Relaxed surfaces of TlIn3O8F4H8 (P-1)

Miller indices refer to the conventional cell with roughly a = 6.9 Å, b = 6.9 Å, c = 6.9 Å, alpha = 109.5°, beta = 109.5°, gamma = 109.5°. A slab's termination, or an adsorbate's site, needn't be the most stable one. Unless it was free, the lattice is the bulk crystal's, which may come from another functional.

A (1-11) slab (12 F, 24 H, 9 In, 24 O and 3 Tl atoms), relaxed in r2SCAN+rVV10:
72
Lattice="7.9425 0 0 0.0562 8.0141 0 0 0 26.5272" pbc="T T F"
F 6.921 2.957 7.56
H 4.12 5.512 7.564
H 7.598 4.655 7.706
O 7.719 5.586 7.986
H 3.299 7.677 8.353
O 4.076 5.537 8.529
O 2.344 7.82 8.469
F 5.556 0.087 8.62
O 3.993 2.586 8.638
H 3.921 3.564 8.701
In 6.018 2.098 9.145
In 1.572 5.996 9.194
In 6.057 6.078 9.285
Tl 2.055 1.853 9.36
O 1.63 3.999 9.782
O 7.916 1.432 9.881
H 7.868 0.425 9.955
F 6.234 4.039 10.022
O 7.868 6.902 10.192
H 1.644 4.023 10.759
F 5.35 1.653 11.183
F 2.495 6.296 11.191
H 4.264 6.429 11.174
O 5.235 6.497 11.181
H 7.915 6.818 11.178
H 3.64 1.336 11.404
O 2.666 1.378 11.417
H 7.865 1.473 11.685
H 6.378 3.968 11.705
F 1.545 4.033 12.539
O 7.882 1.397 12.667
O 6.394 3.95 12.683
O 0.067 6.737 12.795
H 7.986 7.724 12.901
In 1.907 2.012 13.264
In 5.878 2.012 13.264
In 1.935 6.019 13.264
Tl 5.906 6.019 13.264
H 3.826 4.314 13.626
O 3.804 5.301 13.732
O 5.362 0.074 13.844
O 3.875 2.627 13.86
F 2.325 8.005 13.988
H 5.379 0.056 14.822
H 3.891 2.551 14.842
O 1.149 2.647 15.11
H 0.174 2.688 15.123
F 6.406 2.371 15.344
H 3.898 5.22 15.349
O 6.578 5.542 15.346
F 1.375 5.742 15.336
H 7.549 5.61 15.353
H 2.17 0.001 15.768
O 3.945 5.136 16.335
F 5.579 7.999 16.506
O 3.841 2.592 16.646
H 3.889 3.599 16.572
O 2.184 0.025 16.745
Tl 1.759 2.171 17.167
In 5.756 5.96 17.242
In 2.299 6.042 17.333
In 5.739 1.926 17.382
H 7.836 0.46 17.826
O 7.764 1.438 17.89
F 6.201 3.937 17.907
O 7.737 6.501 17.998
O 1.526 4.218 18.058
H 0.572 4.361 18.174
O 4.094 6.452 18.542
H 4.215 7.383 18.821
F 4.836 1.067 18.967
H 7.693 6.526 18.963

A (-111) slab (12 F, 24 H, 9 In, 24 O and 3 Tl atoms), relaxed in r2SCAN+rVV10:
72
Lattice="7.9425 0 0 -0.1235 7.9986 0 0 0 26.3549" pbc="T T F"
H 6.647 4.623 7.159
F 6.331 2.671 7.304
O 6.785 5.548 7.418
H 3.944 1.631 7.472
O 3.899 1.407 8.414
H 3.768 7.453 8.377
H 0.136 7.914 8.409
O 1.113 7.908 8.489
O 3.747 6.505 8.605
F 6.515 0.048 8.842
O 2.383 3.996 8.859
H 3.357 3.989 8.945
In 5.846 2.039 9.132
In 5.82 5.946 9.126
Tl 1.838 1.903 9.201
In 1.79 6.016 9.172
F 5.025 3.96 9.591
H -0.052 4.398 9.834
O 7.785 2.604 9.859
O -0.027 5.368 10
H 7.821 2.496 10.845
F 5.479 1.381 11.122
O 5.407 6.573 11.091
H 5.355 7.545 11.088
H 2.62 0.402 11.228
O 2.429 1.357 11.235
F 2.271 6.635 11.18
H -0.012 5.406 11.593
H 4.323 3.923 12.472
O -0.038 2.596 12.56
H -0.036 3.585 12.62
O 0.016 5.337 12.597
O 5.271 3.908 12.686
F 2.555 4.006 12.665
In 1.941 1.997 13.177
In 5.912 1.997 13.177
In 1.879 5.996 13.177
Tl 5.85 5.996 13.177
O 6.553 0.086 13.669
H 3.917 0.409 13.734
F 1.203 7.986 13.69
O 3.919 1.397 13.795
O 3.742 6.655 13.758
H 7.501 0.07 13.883
H 3.77 6.586 14.762
O 1.452 2.637 15.119
H 1.261 3.591 15.127
F 6.345 2.613 15.233
F 1.487 5.357 15.175
H 6.346 4.448 15.267
O 6.294 5.419 15.264
H 4.003 1.498 15.51
O 3.784 6.624 16.355
O 4.039 1.39 16.496
H 3.809 7.594 16.521
F 6.799 0.034 16.764
In 5.978 1.954 17.223
Tl 2.043 2.091 17.154
In 1.968 5.976 17.183
In 5.881 6.046 17.229
H 0.525 0.004 17.41
F 5.309 3.945 17.513
O 1.375 7.996 17.495
O 0.011 5.487 17.75
O -0.017 2.587 17.941
O 2.645 4.084 17.866
H 3.621 4.079 17.946
H -0.011 4.539 17.978
H 7.88 2.362 18.882
O 4.915 6.445 18.937
F 5.493 1.322 19.05
H 5.054 7.369 19.196

A (01-1) slab (8 F, 16 H, 6 In, 16 O and 2 Tl atoms), relaxed in r2SCAN+rVV10 with the first 19 atoms held:
48
Lattice="6.8608 0 0 -2.2186 6.5329 0 0 0 25.3847" pbc="T T F"
H 5.661 1.308 10.528
O -0.666 2.13 10.622
H 3.966 0.313 11.212
F -1.607 6.123 11.35
In 1.137 1.636 11.516
In 3.459 4.902 11.516
F 1.663 3.681 11.682
H 5.17 2.958 11.82
O 2.941 1.142 12.411
H 3.474 1.963 12.505
O 4.576 3.337 12.504
H 0.607 4.438 12.88
O 2.99 5.819 13.328
F 0.161 1.85 13.409
O 0.08 4.787 13.615
H 3.578 5.501 14.03
Tl 3.384 0.005 14.356
In 5.705 3.272 14.356
H 0.972 1.043 14.683
H 5.027 1.116 7.084
O 0.27 2.639 7.392
H 0.973 3.308 7.473
O 4.416 1.467 7.743
F 2.123 4.844 7.99
O -0.602 5.487 8.642
Tl 5.662 3.257 8.656
In 1.174 6.518 8.735
H 3.239 4.216 8.971
H -1.223 5.917 9.246
F 2.197 1.47 9.7
O 3.926 3.99 9.651
O 2.315 6.425 10.528
O 4.49 1.767 15.157
F 4.398 4.714 15.204
O 1.557 0.728 15.391
H 4.899 1.437 15.978
O -0.104 3.255 16.303
H 1.072 4.66 16.316
O 1.669 5.44 16.311
H -0.697 3.713 16.987
F 5.98 0.536 17.137
In 0.992 1.677 17.144
In 3.484 4.94 17.098
F 2.573 3.069 17.552
O 5.198 4.496 18.03
H -1.254 5.327 18.359
O 1.42 0.534 18.734
H 2.247 0.799 19.147

A (-111) slab (12 F, 24 H, 9 In, 24 O and 3 Tl atoms), relaxed in r2SCAN+rVV10:
72
Lattice="7.9425 0 0 -0.1235 7.9986 0 0 0 26.5309" pbc="T T F"
F 6.779 2.785 7.433
H 4.096 1.843 7.52
H 0.835 3.843 7.493
O 1.704 3.984 7.903
H 3.884 7.354 8.313
O 4.101 1.56 8.445
O 3.966 6.404 8.509
H 0.513 7.869 8.636
O 1.476 7.833 8.738
F 6.495 7.973 8.794
In 6.045 2.057 9.155
In 1.99 5.797 9.218
Tl 2.077 2.226 9.289
In 5.811 6.062 9.413
F 5.298 4.04 9.635
H 7.764 4.422 9.709
O 7.783 5.41 9.682
O 7.891 2.617 9.976
O 2.636 4.153 10.38
H 3.589 4.15 10.544
H -0.029 2.481 10.952
H 2.385 0.429 11.226
F 5.572 1.406 11.155
O 2.44 1.401 11.294
F 2.219 6.656 11.279
O 5.263 6.722 11.287
H 5.24 7.7 11.3
H 0.016 5.47 11.591
O 0.012 5.34 12.562
O 7.889 2.607 12.694
H -0.05 3.595 12.69
O 5.244 3.92 12.749
H 4.27 3.933 12.83
F 2.643 4.014 13.109
In 1.941 1.997 13.265
In 5.912 1.997 13.265
In 1.879 5.996 13.265
Tl 5.85 5.996 13.265
F 1.115 7.978 13.422
H 7.554 0.06 13.701
O 6.58 0.074 13.782
H 3.932 0.399 13.841
O 3.935 1.387 13.837
O 3.746 6.653 13.969
H 3.742 6.522 14.94
O 1.442 2.593 15.237
H 6.461 4.292 15.231
O 6.438 5.27 15.244
H 1.496 3.565 15.305
F 1.538 5.336 15.252
F 6.251 2.588 15.376
H 3.91 1.513 15.579
H 0.169 7.842 15.986
O 1.122 7.839 16.151
O 3.933 1.376 16.555
O 3.918 6.582 16.849
H 3.937 7.571 16.822
F 6.402 7.952 16.896
In 5.889 5.93 17.118
Tl 1.804 1.768 17.242
In 1.768 6.196 17.313
In 5.779 1.937 17.376
F 5.205 4.02 17.737
O 2.281 4.159 17.793
H 3.245 4.123 17.895
O 7.734 5.589 18.022
O 7.723 2.434 18.086
H 7.816 4.638 18.218
O 2.177 0.01 18.628
H 3.046 0.151 19.038
H 7.728 2.151 19.011
F 5.045 1.208 19.098

A (11-1) slab (12 F, 24 H, 9 In, 24 O and 3 Tl atoms), relaxed in r2SCAN+rVV10:
72
Lattice="7.9995 0 0 -0.0105 8.0143 0 0 0 26.3116" pbc="T T F"
H 1.378 5.235 6.653
O 0.959 5.014 7.489
H 7.229 4.382 7.643
O 6.289 4.274 7.906
H 3.838 0.787 8.025
O 3.725 1.713 8.291
F 3.787 6.324 8.451
O 6.181 0 8.643
H 7.15 0.027 8.611
F 1.376 8.012 8.611
Tl 5.781 2.309 9.099
In 1.783 5.919 9.1
In 5.735 5.883 9.214
In 1.941 1.917 9.344
O 7.952 2.312 9.703
F 2.385 3.935 9.72
F 7.779 5.877 9.909
O 5.064 4.058 10.208
H 4.106 4.013 10.353
H 7.878 2.409 10.674
O 2.429 6.536 10.999
H 2.375 7.517 11.06
H 5.382 0.401 11.154
O 2.571 1.261 11.229
H 3.571 1.329 11.248
O 5.231 1.376 11.23
H 4.241 6.567 11.182
O 5.222 6.64 11.187
H 7.798 5.494 11.556
F 7.843 2.314 12.407
O 7.766 5.407 12.528
O 2.486 3.872 12.719
H 3.458 3.9 12.798
F 5.144 3.905 12.955
In 1.844 1.934 13.156
In 5.844 1.934 13.156
Tl 1.839 5.941 13.156
In 5.839 5.941 13.156
F 6.533 7.977 13.356
H 0.219 7.982 13.514
O 1.192 8.01 13.593
O 3.911 6.475 13.784
F 3.845 1.553 13.904
H 3.879 6.388 14.756
H 0.117 2.538 15.064
O 6.457 2.491 15.082
O 1.117 2.606 15.083
O 6.455 5.242 15.125
H 7.436 5.314 15.129
H 6.305 3.467 15.158
H 1.303 4.365 15.251
O 1.249 5.345 15.313
H 3.81 1.459 15.637
H 7.571 7.869 15.959
O 6.613 7.824 16.104
F 3.898 6.004 16.403
O 3.735 1.556 16.609
F 1.292 7.947 16.591
In 1.747 1.951 16.968
In 5.942 5.998 17.098
Tl 5.907 1.559 17.213
In 1.894 5.963 17.212
H 4.537 3.841 17.7
F 2.301 3.869 17.7
O 5.506 3.867 17.668
F 7.89 5.558 17.861
O 7.963 2.154 18.021
H 7.85 3.08 18.286
O 5.388 7.608 18.405
H 4.448 7.499 18.669
O 2.719 6.868 18.823
H 2.299 6.646 19.658

A (01-1) slab (16 F, 32 H, 12 In, 32 O and 4 Tl atoms), relaxed in r2SCAN+rVV10:
96
Lattice="8.0143 0 0 0.0662 11.1853 0 0 0 25.7591" pbc="T T F"
O 0.775 8.579 6.975
H 1.428 9.15 7.439
H 1.788 5.617 7.543
H 3.035 3.689 7.893
O 3.525 2.835 7.975
Tl 7.165 8.45 8.118
H 4.813 10.02 8.079
O 1.819 4.889 8.173
F 2.74 10.178 8.193
O 5.758 10.215 8.208
F 6.26 4.751 8.253
H 1.959 2.136 8.55
O 6.656 1.645 8.936
H 7.626 1.862 8.93
In 5.21 3.072 8.977
H 3.892 7.491 8.975
O 1.299 1.794 9.195
O 2.937 7.469 9.219
O 5.652 7.584 9.182
F 0.145 10.216 9.714
In 2.051 0.007 9.841
H 2.818 8.269 9.793
F 4.22 4.895 10.015
F 4.138 0.863 10.062
In 2.126 5.573 10.05
In 6.172 5.839 10.081
F 0.156 6.581 10.114
In 6.199 11.12 10.054
H 1.35 3.045 10.232
H 5.501 8.696 10.475
H 7.456 3.706 10.778
O 6.485 3.885 10.818
O 1.301 3.77 10.936
O 2.773 9.528 10.968
H 3.751 9.59 11.097
O 5.481 9.414 11.162
H 3.955 1.886 11.435
H 0.052 7.767 11.442
F 1.657 0.848 11.835
O 6.559 0.93 11.847
O 2.526 6.496 11.892
O 3.913 2.681 11.999
F 5.749 6.633 11.996
O 8.052 8.378 12.197
H 6.598 0.299 12.59
H 2.537 5.836 12.608
In 1.913 2.762 12.728
Tl 5.923 2.808 12.888
Tl 2.113 8.459 12.871
In 6.122 8.505 13.032
H 5.498 5.43 13.151
H 1.437 10.968 13.17
O 7.998 2.888 13.562
F 2.287 4.634 13.763
O 4.123 8.586 13.76
O 5.51 4.771 13.867
O 1.477 10.336 13.912
F 6.379 10.419 13.924
H 7.983 3.499 14.317
H 4.08 9.38 14.325
O 2.554 1.852 14.597
H 4.284 1.677 14.662
O 5.263 1.738 14.791
O 6.734 7.497 14.823
O 1.55 7.382 14.941
H 0.579 7.561 14.981
H 2.534 2.571 15.284
H 6.686 8.221 15.527
F 7.879 4.685 15.646
In 1.836 0.147 15.706
In 1.863 5.428 15.678
In 5.909 5.693 15.709
F 3.815 6.372 15.744
F 3.897 10.404 15.697
In 5.918 0.074 15.918
F 7.89 1.051 16.045
H 5.218 2.998 15.966
O 5.098 3.797 16.54
O 2.383 3.682 16.578
O 6.737 9.472 16.564
H 4.143 3.775 16.784
In 2.825 8.195 16.782
H 0.409 9.405 16.829
O 1.379 9.622 16.823
H 6.076 9.131 17.209
F 1.775 6.516 17.506
O 2.277 1.052 17.551
F 5.295 1.088 17.566
Tl 0.87 2.816 17.641
O 6.216 6.378 17.587
H 3.222 1.247 17.68
O 4.51 8.432 17.785
H 5 7.578 17.866
H 6.247 5.65 18.217
H 6.607 2.117 18.32
O 7.26 2.688 18.784

A (1-11) slab (20 F, 40 H, 15 In, 40 O and 5 Tl atoms), relaxed in r2SCAN+rVV10 with the first 44 atoms held:
120
Lattice="7.9425 0 0 0.0562 8.0141 0 0 0 34.3603" pbc="T T F"
H 7.711 0.384 13.716
O 7.679 1.363 13.811
F 6.241 3.986 13.838
O 1.421 4.077 13.792
O 7.825 6.639 13.79
H 1.335 4.057 14.757
H 7.829 6.604 14.771
O 5.191 6.505 15.1
H 4.226 6.593 15.116
H 3.403 1.455 15.245
F 5.104 1.632 15.162
F 2.525 6.416 15.199
O 2.437 1.543 15.261
H 7.742 1.444 15.59
H 6.293 3.991 15.604
F 1.388 4.062 16.523
O 7.892 6.685 16.55
O 7.745 1.409 16.571
O 6.207 3.971 16.569
H 7.859 7.664 16.645
In 1.784 2.023 17.18
In 5.755 2.023 17.18
In 1.812 6.03 17.18
Tl 5.783 6.03 17.18
H 3.706 4.397 17.716
O 5.302 0.075 17.791
O 3.764 2.638 17.789
O 3.674 5.375 17.811
F 2.236 7.999 17.837
H 5.217 0.055 18.756
H 3.767 2.603 18.77
O 1.13 2.504 19.099
H 0.164 2.592 19.115
F 6.406 2.415 19.198
H 7.34 5.468 19.244
F 1.099 5.644 19.162
O 6.375 5.555 19.261
H 3.737 5.457 19.589
H 2.288 8.004 19.603
F 5.269 0.06 20.522
O 3.83 2.684 20.549
H 3.798 3.663 20.644
O 3.74 5.422 20.57
O 2.202 7.984 20.569
H 0.031 1.503 7.478
F 2.893 6.964 7.465
H 3.518 0.648 7.611
O 3.64 1.579 7.889
H 7.161 3.671 8.26
O 7.931 1.527 8.443
O 6.208 3.814 8.382
F 1.53 4.091 8.53
O 7.916 6.595 8.553
H 7.848 7.573 8.614
In 5.438 1.985 9.097
In 1.998 6.102 9.053
In 1.98 2.072 9.193
Tl 5.978 5.862 9.275
O 5.531 8.004 9.696
O 3.896 5.434 9.782
F 2.148 0.033 9.924
H 3.849 4.428 9.862
O 3.795 2.888 10.102
H 5.511 0.015 10.672
F 6.379 2.272 11.098
H 0.176 2.431 11.068
O 1.147 2.497 11.086
H 3.843 2.807 11.09
F 1.345 5.653 11.097
O 6.604 5.403 11.327
H 7.579 5.363 11.304
H 3.873 5.495 11.6
H 2.363 7.99 11.601
F 5.448 0.021 12.468
O 3.884 5.424 12.581
O 2.378 7.972 12.579
O 3.939 2.723 12.693
H 3.918 3.706 12.814
Tl 1.817 2.013 13.162
In 5.821 2.006 13.161
In 1.876 6.027 13.169
In 5.862 6.016 13.192
Tl 1.75 2.034 21.199
In 5.689 2.04 21.199
In 1.747 6.033 21.191
In 5.704 6.045 21.168
H 7.592 0.341 21.546
O 7.57 1.324 21.667
O 1.245 4.089 21.782
O 7.681 6.637 21.779
F 6.062 4.025 21.892
H 1.261 4.07 22.759
H 7.693 6.566 22.76
O 4.962 6.658 23.034
H 3.987 6.698 23.056
H 7.666 1.24 23.27
O 2.42 1.55 23.275
H 3.391 1.616 23.292
F 5.131 1.775 23.262
F 2.279 6.408 23.264
H 5.999 4.032 23.688
O 7.715 1.159 24.259
F 1.419 4.013 24.437
H 7.717 7.632 24.499
O 7.67 6.627 24.578
O 6.035 4.056 24.664
Tl 5.588 6.199 25.085
In 1.587 1.975 25.167
In 6.071 2.062 25.263
In 1.625 5.959 25.308
H 3.718 4.487 25.746
O 3.65 5.466 25.808
F 2.094 7.97 25.831
O 3.578 2.519 25.918
O 5.302 0.233 25.978
H 4.348 0.375 26.1
O 7.87 2.468 26.471
H 0.049 3.398 26.75
H 3.536 2.543 26.882
F 0.73 5.097 26.895
